Relaxed surfaces of Ba3Si2Al6O16 (C2)

Miller indices refer to the conventional cell with roughly a = 5.2 Å, b = 9.0 Å, c = 17.4 Å, beta = 90.4°. A slab's termination, or an adsorbate's site, needn't be the most stable one. Unless it was free, the lattice is the bulk crystal's, which may come from another functional.

A (001) slab (12 Al, 6 Ba, 32 O and 4 Si atoms), relaxed in r2SCAN with the first 30 atoms held:
54
Lattice="5.2066 0 0 0 8.9933 0 0 0 33.0886" pbc="T T F"
Ba 0.255 0.104 12.318
O 2.558 1.561 12.322
Ba 2.858 4.601 12.318
O 5.161 6.057 12.322
Al 2.888 1.55 14.041
Al 0.285 6.046 14.041
O 4.136 2.762 14.179
O 1.533 7.258 14.179
O 0.932 4.45 14.353
O 3.535 8.947 14.353
O 1.349 1.862 14.762
O 3.952 6.359 14.762
Si 0.313 3.081 14.982
Si 2.916 7.578 14.982
O 0 3.306 16.544
O 2.603 7.803 16.544
Si 4.893 3.081 18.106
Si 2.29 7.578 18.106
O 3.858 1.862 18.327
O 1.255 6.359 18.327
O 4.275 4.45 18.735
O 1.671 8.947 18.735
O 1.07 2.762 18.91
O 3.673 7.258 18.91
Al 2.319 1.55 19.047
Al 4.922 6.046 19.047
Ba 4.952 0.104 20.771
O 2.649 1.561 20.767
Ba 2.348 4.601 20.771
O 0.046 6.057 20.767
O 0.017 3.368 7.866
Ba 2.838 4.166 8.027
Al 0.158 2.921 9.537
O 4.39 7.175 9.839
Al 2.74 7.449 9.935
O 1.88 2.844 9.959
O 1.791 6.033 10.054
O 4.492 1.573 10.248
O 2.065 8.941 10.236
O 4.59 4.34 10.316
Al 2.799 1.507 10.596
Al 0.102 5.891 10.566
Al 2.501 1.395 22.522
Al 5.011 6.004 22.493
O 3.318 6.07 22.841
O 3.22 8.836 22.773
O 0.539 4.445 22.853
O 0.812 1.537 23.035
O 0.724 7.341 23.129
O 3.42 2.678 23.249
Al 5.069 2.952 23.154
Al 2.446 7.418 23.552
Ba 4.972 8.663 25.062
O 2.587 7.864 25.223

A (110) slab (18 Al, 9 Ba, 48 O and 6 Si atoms), relaxed in r2SCAN with the first 27 atoms held:
81
Lattice="5.1958 0 0 -0.1983 17.292 0 0 0 28.2344" pbc="T T F"
Al 2.503 2.478 12.405
Al 2.635 5.921 12.487
O 4.315 6.437 12.524
O 2.434 13.042 12.473
O 0.797 2.162 12.638
Al 2.643 11.314 12.609
O 2.678 4.192 12.719
O 1.039 10.639 12.741
Al 2.59 14.755 12.799
O 4.264 14.883 13.274
O 3.545 1.735 13.566
Si 5.118 1.508 13.847
O 1.71 6.567 13.82
Al -0.008 6.858 13.992
O 3.641 11.024 14.021
O 0.075 17.236 13.975
Al 0.039 10.318 14.141
O 4.997 8.585 14.191
O 1.533 15.04 14.164
Si 0.038 15.666 14.327
O 0.339 2.285 15.22
Ba 2.571 4.142 15.442
O 4.511 6.125 15.427
Ba 2.616 8.558 15.569
O 0.87 10.738 15.634
Ba 2.628 12.974 15.715
O 4.698 15.416 15.829
O 0.134 13.037 7.679
O 3.666 2.065 8.14
O 1.84 6.689 8.051
Al 0.074 2.539 8.274
O 3.712 10.646 8.258
Al -0.035 11.471 8.31
O 0.371 4.179 8.379
Al 0.437 5.877 8.426
Al 0.188 14.521 8.445
O 1.647 15.325 8.635
O 1.223 1.45 8.829
Si 2.757 1.468 9.347
O 4.414 6.542 9.388
Al 2.73 7.003 9.509
O 1.094 11.008 9.496
O 4.102 14.86 9.514
Al 2.717 10.344 9.64
O 3.096 17.269 9.637
Si 2.723 15.711 9.786
O 2.614 8.65 10.041
O 2.937 2.369 10.687
O 1.949 6.124 10.859
Ba 0.072 8.67 11.126
O 3.503 10.938 11.116
O 2.136 15.395 11.242
Ba 5.139 4.306 11.274
Ba -0.031 12.975 11.581
Al 5.098 2.295 16.947
O 1.688 6.316 16.937
Al 0.006 5.792 17.031
O -0.067 13.001 16.987
O 3.47 1.727 17.115
O 3.635 10.62 17.135
Al 0.069 11.261 17.131
O -0.002 4.046 17.206
Al 0.119 14.739 17.286
O 1.833 14.983 17.475
O 1.03 1.617 18.055
O 4.222 6.564 18.237
Si 2.604 1.365 18.481
Al 2.492 6.764 18.479
O 2.393 8.549 18.54
O 1.077 10.951 18.519
Al 2.709 10.305 18.638
O 4.256 15.083 18.61
Si 2.656 15.443 18.845
O 2.558 17.085 18.944
O 2.947 2.444 19.63
O 1.619 6.098 19.802
Ba -0.003 8.499 19.754
Ba 0.704 3.735 19.872
O 3.696 10.707 19.994
O 2.148 14.512 20.049
Ba 4.98 13.02 20.104

A (010) slab (18 Al, 9 Ba, 48 O and 6 Si atoms), relaxed in r2SCAN with the first 27 atoms held:
81
Lattice="5.2066 0 0 -0.3958 17.2886 0 0 0 27.9357" pbc="T T F"
O 0.472 6.619 12.397
O 4.339 10.669 12.397
Ba 2.348 4.226 12.488
Ba 2.405 8.644 12.469
Ba 2.462 13.062 12.488
O 4.275 2.191 12.638
O 0.536 15.097 12.638
O 0 0 13.783
Si 4.893 1.562 14.008
O 3.262 6.464 13.991
Al 4.962 6.913 13.966
Al -0.151 10.375 13.966
O 1.549 10.825 13.991
Si -0.083 15.727 14.008
O -0.198 8.644 14.215
O 1.07 2.366 14.327
O 3.741 14.923 14.327
O 3.858 1.783 15.226
O 0.953 15.506 15.226
O 0.67 6.209 15.279
O 4.141 11.079 15.279
Al 2.397 5.947 15.432
Al 2.414 11.341 15.432
Al 2.319 2.503 15.539
O 2.649 4.223 15.528
O 2.162 13.066 15.528
Al 2.492 14.786 15.539
O 3.392 6.408 8.035
O 1.418 10.881 8.035
Ba 4.677 4.085 8.145
Ba 0.133 13.204 8.145
Ba -0.198 8.644 8.216
O 1.673 2.519 8.346
O 3.138 14.77 8.346
O 2.603 0 9.179
Al 2.467 6.856 9.417
Al 2.343 10.433 9.417
Si 2.301 1.593 9.498
O 0.749 6.431 9.524
O 4.062 10.858 9.524
Si 2.51 15.696 9.498
O 2.405 8.644 9.597
O 3.784 2.244 9.856
O 1.027 15.044 9.856
O 1.38 1.739 10.873
Al 5.021 5.94 10.919
O 3.299 6.292 10.896
O 1.511 10.997 10.896
Al -0.211 11.349 10.919
O 3.431 15.55 10.873
Al 5.013 2.445 11.047
Al -0.202 14.844 11.047
O 0.022 4.203 11.081
O 4.789 13.086 11.081
Ba 4.97 4.243 16.645
Ba -0.159 13.046 16.645
O 3.153 6.432 16.943
O 1.657 10.857 16.943
Ba -0.198 8.644 16.973
O 1.724 2.27 17.194
O 3.087 15.019 17.194
O 2.603 0 18.154
O 2.405 8.644 18.275
Si 2.338 1.541 18.502
Al 2.43 6.929 18.48
Al 2.381 10.36 18.48
Si 2.473 15.747 18.502
O 0.761 6.35 18.576
O 4.05 10.938 18.576
O 3.741 2.26 18.913
O 1.07 15.028 18.913
O 1.285 1.645 19.734
O 3.525 15.643 19.734
Al 5.122 2.626 19.813
Al 4.909 5.757 19.768
O 3.375 6.407 19.837
O 1.436 10.882 19.837
Al -0.098 11.531 19.768
Al -0.311 14.662 19.813
O 0.043 4.203 20.349
O 4.768 13.086 20.349

A (11-1) slab (18 Al, 9 Ba, 48 O and 6 Si atoms), relaxed in r2SCAN with the first 27 atoms held:
81
Lattice="5.1958 0 0 2.4103 17.7828 0 0 0 28.3493" pbc="T T F"
O 4.315 6.581 12.281
Al 2.635 6.073 12.376
O 3.641 11.398 12.567
Al 5.235 10.745 12.862
O 2.678 4.459 13.038
Al 2.503 2.721 13.169
O 4.698 16.104 13.204
O 4.997 9.082 13.349
O 0.797 2.474 13.475
O 1.71 7.036 13.501
Al 5.188 7.36 13.594
Ba 2.628 13.713 13.712
O 6.066 11.53 14.199
O 3.545 2.296 14.48
Ba 2.616 9.404 14.689
Si 5.118 2.149 14.809
Al 5.198 15.753 14.82
O 5.042 14.013 14.939
O 4.511 7.015 15.168
O 6.873 15.997 15.247
O 0.274 0.667 15.329
Al 5.252 12.376 15.508
Ba 2.571 5.1 15.685
O 3.647 11.756 15.807
O 5.535 3.248 15.941
O 4.141 16.374 16.069
Si 2.646 17.021 16.068
O 1.574 5.715 7.918
O 4.85 3.446 8.064
Al 5.232 5.098 8.129
O 5.861 10.411 8.381
O 2.145 14.065 8.805
Al 4.789 1.98 8.877
Al 2.17 9.919 8.882
Ba 5.089 12.915 8.869
O 4.194 6.018 9.106
O 3.339 1.176 9.152
Al 2.493 6.465 9.18
O 2.444 8.235 9.173
O 3.277 10.867 9.788
O 0.894 1.794 9.946
Ba 4.931 8.589 10.262
Si 2.328 1.159 10.425
Al 2.318 14.556 10.428
O 1.906 5.951 10.781
O 3.993 14.868 10.968
O 4.489 17.472 10.979
Al 2.495 11.485 11.254
O 1.872 13.095 11.35
O 6.499 15.752 11.251
Ba 5.18 4.207 11.426
O 6.309 10.45 11.51
O 2.925 2.182 11.556
Si 4.954 16.018 11.59
O 1.661 7.729 16.709
Al 5.196 7.166 16.782
O 6.254 12.435 16.959
Al 2.671 11.8 17.226
O 5.326 5.515 17.4
Al 5.111 3.795 17.54
O 7.334 17.123 17.619
O 2.5 10.194 17.836
O 3.42 3.459 17.866
O 4.218 8.007 17.976
Ba 5.266 14.692 17.965
Al 2.514 8.438 18.103
O 3.509 12.731 18.496
O 0.951 3.33 18.855
Ba 5.351 10.501 19.073
Si 2.511 3.592 19.217
Al 2.814 16.901 19.201
O 4.464 17.499 19.371
O 2.883 15.205 19.525
O 1.607 8.265 19.575
Al 2.515 13.535 19.639
Si 3.179 0.684 19.853
O 2.753 4.92 20.044
Ba 5.504 6.201 19.972
O 6.208 12.93 20.011
O 2.95 2.202 20.113
O 4.545 0.047 20.259
